Relaxed structures from a DFT study of randomly placed Al vacancies in Al3Ti (I4/mmm); D022 structure, 12.0 per 100 lattice sites, or 16% of the Al sites

They can include metastable forms, forms that only their symmetry keeps from distorting, and reference structures, such as a clean host or a free molecule. Many lattices were held, and may come from another functional. Learned potentials proposed many of the starting structures, and made any amorphous part.

A periodic cell (121 Al and 48 Ti atoms), relaxed in PBEsol with the lattice free:
169
Lattice="-7.6766 7.2526 -8.6543 3.7499 10.7412 8.6121 11.3252 3.5277 -8.5733" pbc="T T T"
Al 1.805 10.838 -15.053
Al 3.745 11.009 -12.993
Ti 5.61 13.015 -13.028
Ti -1.934 9.011 -12.863
Ti 5.698 9.136 -12.935
Ti 1.88 9.044 -12.798
Al 7.566 9.268 -10.972
Al 5.668 11.158 -10.973
Al 3.704 12.995 -11.045
Al 1.879 11.04 -10.855
Al 5.793 7.242 -10.815
Al -3.821 9.09 -10.761
Al -0.025 9.1 -10.756
Al 3.863 9.189 -10.792
Al 5.671 17.429 -10.563
Al 6.2 13.908 -10.409
Ti 3.743 15.166 -9.348
Ti 7.548 11.387 -9.017
Al 2.074 13.067 -8.864
Al 9.125 5.505 -8.753
Al 5.971 9.065 -8.774
Al 1.949 9.186 -8.792
Ti 4.024 11.146 -8.756
Ti 0.019 7.192 -8.736
Ti 3.834 7.28 -8.728
Al 9.067 9.147 -8.659
Ti 0.061 11.179 -8.683
Ti 5.946 5.508 -8.608
Ti -3.78 7.321 -8.611
Al -1.849 9.202 -8.615
Ti 11.292 3.585 -8.524
Al 5.496 19.65 -8.469
Al 5.995 15.896 -8.358
Ti 7.477 18.031 -8.382
Ti 3.767 17.596 -8.29
Ti 7.156 13.548 -7.702
Al 1.977 15.472 -7.291
Al 2.05 11.157 -6.809
Al 4.18 13.124 -6.845
Al 10.953 9.303 -6.687
Al 6.055 10.922 -6.738
Al 8.901 11.477 -6.709
Al 0.267 13.217 -6.731
Al 0.02 5.335 -6.556
Al 3.817 5.405 -6.588
Al -1.841 7.347 -6.564
Al 1.938 7.262 -6.63
Al 9.277 7.362 -6.561
Al 0.163 9.225 -6.576
Al 3.876 9.256 -6.637
Al -3.66 12.744 -6.558
Al -3.787 5.486 -6.502
Al 11.279 5.537 -6.534
Al 5.728 7.421 -6.525
Al -5.646 7.484 -6.492
Al -1.617 11.151 -6.521
Al 5.72 3.525 -6.427
Al 7.562 5.385 -6.417
Al -3.728 9.525 -6.404
Al -0.522 15.752 -6.384
Al 9.343 17.854 -6.356
Al 3.737 19.663 -6.311
Al 7.527 19.821 -6.346
Al 7.518 15.901 -6.185
Al 1.894 17.835 -6.186
Al 5.698 17.868 -6.224
Al 4.22 15.688 -6.121
Al 3.657 11.344 -4.761
Ti 8.999 9.472 -4.671
Ti 1.928 5.415 -4.492
Al 11.205 7.588 -4.515
Ti 0.532 11.469 -4.537
Al 0.019 3.617 -4.373
Al 3.82 3.6 -4.357
Ti -1.863 5.534 -4.429
Ti 5.67 5.481 -4.397
Ti 9.421 5.578 -4.427
Al 3.751 7.319 -4.425
Al 0.118 7.363 -4.445
Al 7.416 7.429 -4.431
Al -3.712 7.571 -4.425
Ti 2.001 9.26 -4.441
Ti 5.476 9.312 -4.37
Ti -1.62 9.368 -4.406
Al 7.072 11.437 -4.356
Al 7.612 3.64 -4.261
Al -3.775 3.652 -4.342
Al 11.379 14.121 -4.287
Al -3.679 14.194 -4.252
Ti 1.728 15.781 -4.345
Ti -5.345 12.245 -4.228
Al -0.618 13.914 -4.24
Al 7.52 14.014 -4.217
Ti 9.435 16.001 -4.215
Ti -2.05 16.19 -4.158
Al -0.054 17.854 -4.235
Ti 9.625 12.151 -4.081
Al 3.719 17.828 -4.118
Al 7.582 17.954 -4.115
Al 11.55 10.214 -4.044
Ti -2.63 11.729 -3.998
Ti 4.065 13.847 -3.956
Ti 5.746 16.093 -3.943
Al 9.347 7.57 -2.509
Al -1.797 7.477 -2.376
Al 7.324 9.509 -2.361
Al 1.573 13.851 -2.374
Al -1.869 3.794 -2.282
Al 3.703 5.596 -2.265
Al 7.589 5.632 -2.269
Al 0.088 5.661 -2.293
Al 5.579 7.459 -2.305
Al 0.176 9.361 -2.275
Al 2.37 11.201 -2.342
Al 5.031 11.405 -2.326
Al 1.867 3.676 -2.225
Al 5.719 3.758 -2.153
Al -0.067 1.806 -2.113
Al 9.731 14.301 -2.09
Al 3.646 15.846 -2.147
Al -0.14 15.948 -2.14
Al 1.808 17.874 -2.114
Al -2.007 17.969 -2.081
Al -0.573 12.012 -1.998
Al 11.611 12.343 -1.996
Al 5.89 14.062 -2.006
Al -2.243 14.182 -1.973
Al 7.734 16.046 -2.043
Al 9.91 10.116 -1.911
Al 8.158 12.199 -1.751
Al -2.485 9.98 -1.693
Ti 3.579 13.535 -0.507
Ti 7.724 7.558 -0.283
Al 1.801 5.649 -0.241
Ti 3.646 7.508 -0.213
Ti -0.118 3.807 -0.104
Ti 3.862 3.824 -0.072
Ti -0.243 7.51 -0.112
Al 5.724 9.184 -0.131
Al 1.834 15.951 -0.059
Al 1.905 1.949 -0.021
Al 5.747 5.781 -0.031
Al 1.62 9.295 -0.01
Al -2.499 12.263 -0.032
Ti -0.236 14.131 0.016
Ti 7.772 14.258 0.034
Al 5.614 15.939 -0.012
Al -1.937 16.223 0.048
Ti 3.743 10.781 0.105
Al 1.364 12.014 0.058
Al 5.99 12.238 0.102
Ti 11.232 14.09 0.154
Ti 8.111 10.335 0.261
Ti -0.972 10.213 0.618
Al 1.816 3.95 1.956
Al 1.78 14.197 2.071
Al 1.995 7.017 2.158
Al 4.023 8.682 2.227
Al 3.929 12.642 2.152
Al 2.003 10.634 2.347
Al 5.679 10.685 2.346
Al -0.175 12.395 2.255
Al 7.589 12.469 2.255
Al 0.054 8.594 2.444
Ti 1.972 8.672 4.372
Ti 5.691 12.486 4.382
Ti 1.85 12.55 4.357
Al 3.717 10.698 4.49
Al 3.595 8.913 6.595

A periodic cell (121 Al and 48 Ti atoms), relaxed in PBEsol with the lattice free:
169
Lattice="12.4009 -1.9133 -4.4565 -1.6015 5.7119 -12.8188 5.3111 13.6313 4.3331" pbc="T T T"
Al 8.843 3.802 -15.243
Al 10.757 5.724 -15.218
Al 4.484 4.966 -14.65
Al 6.809 4.014 -13.315
Ti 8.88 5.718 -13.13
Al 10.678 7.697 -13.079
Ti 8.544 9.526 -13.116
Al 10.696 3.806 -13.045
Ti 12.488 9.652 -13.008
Al 10.517 11.488 -13.022
Ti 12.37 13.5 -12.994
Al 14.257 15.435 -13.01
Ti 2.3 5.672 -12.795
Al 6.77 7.315 -12.807
Ti 5.647 9.596 -12.588
Al 4.513 4.431 -11.728
Ti 4.544 7.179 -11.084
Al 8.799 7.641 -11.056
Al 8.732 3.841 -10.964
Al 10.482 9.66 -10.953
Al 10.29 13.533 -11.018
Al 12.207 15.532 -10.988
Al 10.599 1.936 -10.902
Al 6.85 5.643 -10.929
Al 10.633 5.739 -10.928
Al 12.443 7.755 -10.919
Al 12.31 11.654 -10.87
Al 14.255 9.736 -10.837
Al 6.127 11.584 -10.776
Al 14.171 13.575 -10.83
Al 16.015 15.546 -10.817
Al 1.991 3.861 -10.678
Al 0.182 5.733 -10.683
Al 0.243 9.573 -10.674
Al 2.014 7.603 -10.594
Al 3.94 9.767 -10.585
Al 2.013 11.558 -10.594
Al 3.908 13.438 -10.553
Al 7.738 13.998 -10.612
Al 5.552 15.519 -10.565
Al 7.661 17.102 -10.544
Ti 6.434 8.775 -10.038
Ti 10.017 15.956 -9.242
Al 8.502 1.703 -8.751
Ti 10.466 3.798 -8.809
Ti 6.865 3.94 -8.784
Ti 3.849 4.388 -8.818
Al 12.405 5.767 -8.771
Al 8.607 5.922 -8.846
Ti 10.529 7.734 -8.841
Al 12.353 9.667 -8.801
Ti 10.451 11.474 -8.762
Al 11.998 13.706 -8.757
Ti 14.01 15.582 -8.752
Al 5.657 6.424 -8.681
Ti 14.242 7.792 -8.695
Ti 14.113 11.714 -8.676
Ti 0.175 7.65 -8.56
Al 15.945 13.686 -8.581
Ti 0.213 3.882 -8.52
Ti 3.695 8.171 -8.499
Al 5.945 13.248 -8.527
Al 1.94 13.481 -8.482
Ti 3.794 15.42 -8.455
Al 5.567 17.474 -8.495
Ti 3.87 11.511 -8.441
Ti 7.337 15.563 -8.366
Ti 9.071 13.624 -8.229
Al 8.668 7.71 -6.791
Al 11.959 15.897 -6.839
Al 10.516 1.759 -6.745
Al 8.756 3.725 -6.72
Al 10.58 5.716 -6.705
Al 10.428 9.592 -6.692
Al 12.309 11.415 -6.681
Al 5.16 3.788 -6.568
Al 6.977 5.664 -6.566
Al 14.126 5.748 -6.588
Al 12.374 7.748 -6.641
Al 13.865 13.667 -6.622
Al 14.289 9.78 -6.528
Al 8.723 11.586 -6.508
Al 6.897 1.727 -6.427
Al 2.238 3.947 -6.397
Al 0.155 5.734 -6.428
Al 3.995 6.162 -6.429
Al 1.901 7.768 -6.402
Al 5.975 8.232 -6.368
Al 3.793 13.54 -6.354
Al 9.196 15.636 -6.38
Al 3.721 9.756 -6.281
Al 5.722 11.468 -6.319
Al 5.442 15.613 -6.256
Al 4.118 1.367 -6.151
Al 7.213 13.765 -6.202
Al 10.915 13.497 -6.119
Ti 8.429 9.549 -4.686
Al 10.542 -0.056 -4.61
Ti 8.715 1.811 -4.588
Al 10.525 3.794 -4.563
Al 7.077 3.869 -4.586
Ti 8.721 5.816 -4.586
Al 10.445 7.73 -4.579
Ti 15.948 13.612 -4.602
Ti 12.396 1.867 -4.532
Ti 12.293 5.806 -4.467
Ti 12.293 9.565 -4.469
Al 14.151 7.724 -4.419
Ti 15.89 9.785 -4.358
Al 10.612 11.508 -4.391
Ti 13.772 11.828 -4.356
Al 0.112 3.862 -4.28
Ti 1.977 5.852 -4.288
Al 3.675 11.705 -4.254
Ti 2.144 1.901 -4.211
Al 3.749 7.839 -4.213
Ti 9.023 13.562 -4.231
Al 10.733 15.49 -4.243
Al 3.882 4.026 -4.083
Ti 5.827 6.165 -4.148
Ti 5.561 9.741 -4.099
Al 7.194 11.791 -4.085
Ti 5.474 13.77 -4.114
Al 7.484 15.72 -4.097
Ti 5.563 1.962 -3.797
Al 8.211 7.768 -2.744
Al 8.59 0.078 -2.535
Al 10.405 5.701 -2.485
Al 10.503 1.901 -2.444
Al 12.309 3.836 -2.359
Al 10.322 9.448 -2.385
Al 15.802 11.81 -2.404
Al 8.152 3.05 -2.276
Al 14.105 5.825 -2.29
Al 12.202 7.68 -2.302
Al 14.023 9.69 -2.292
Al 0.112 1.91 -2.217
Al 12.106 11.503 -2.201
Al 1.871 3.938 -2.147
Al 5.676 4.188 -2.052
Al 3.711 5.914 -2.078
Al 3.601 9.696 -2.054
Al 5.546 15.665 -2.063
Al 5.538 7.847 -1.965
Al 7.274 10.037 -1.988
Al 5.253 11.813 -2.001
Al 7.246 13.622 -2.012
Al 9.332 11.95 -1.9
Al 7.874 5.648 -1.595
Al 5.719 1.81 -0.904
Ti 9.934 7.255 -0.262
Ti 14 11.635 -0.277
Al 12.027 13.364 -0.218
Al 1.946 1.887 -0.084
Ti 3.833 3.803 0.008
Al 1.806 5.76 -0.017
Al 9.077 9.786 -0.023
Al 5.433 13.643 0.045
Ti 3.618 7.778 0.073
Ti 7.304 7.886 0.116
Al 5.397 9.801 0.107
Ti 7.286 11.723 0.111
Al 5.514 5.903 0.153
Ti 11.541 10.608 0.403
Al 9.369 13.422 0.497
Al 3.569 9.69 2.216
Al 5.326 11.75 2.185
Al 7.308 13.588 2.225
Ti 5.295 13.63 4.264
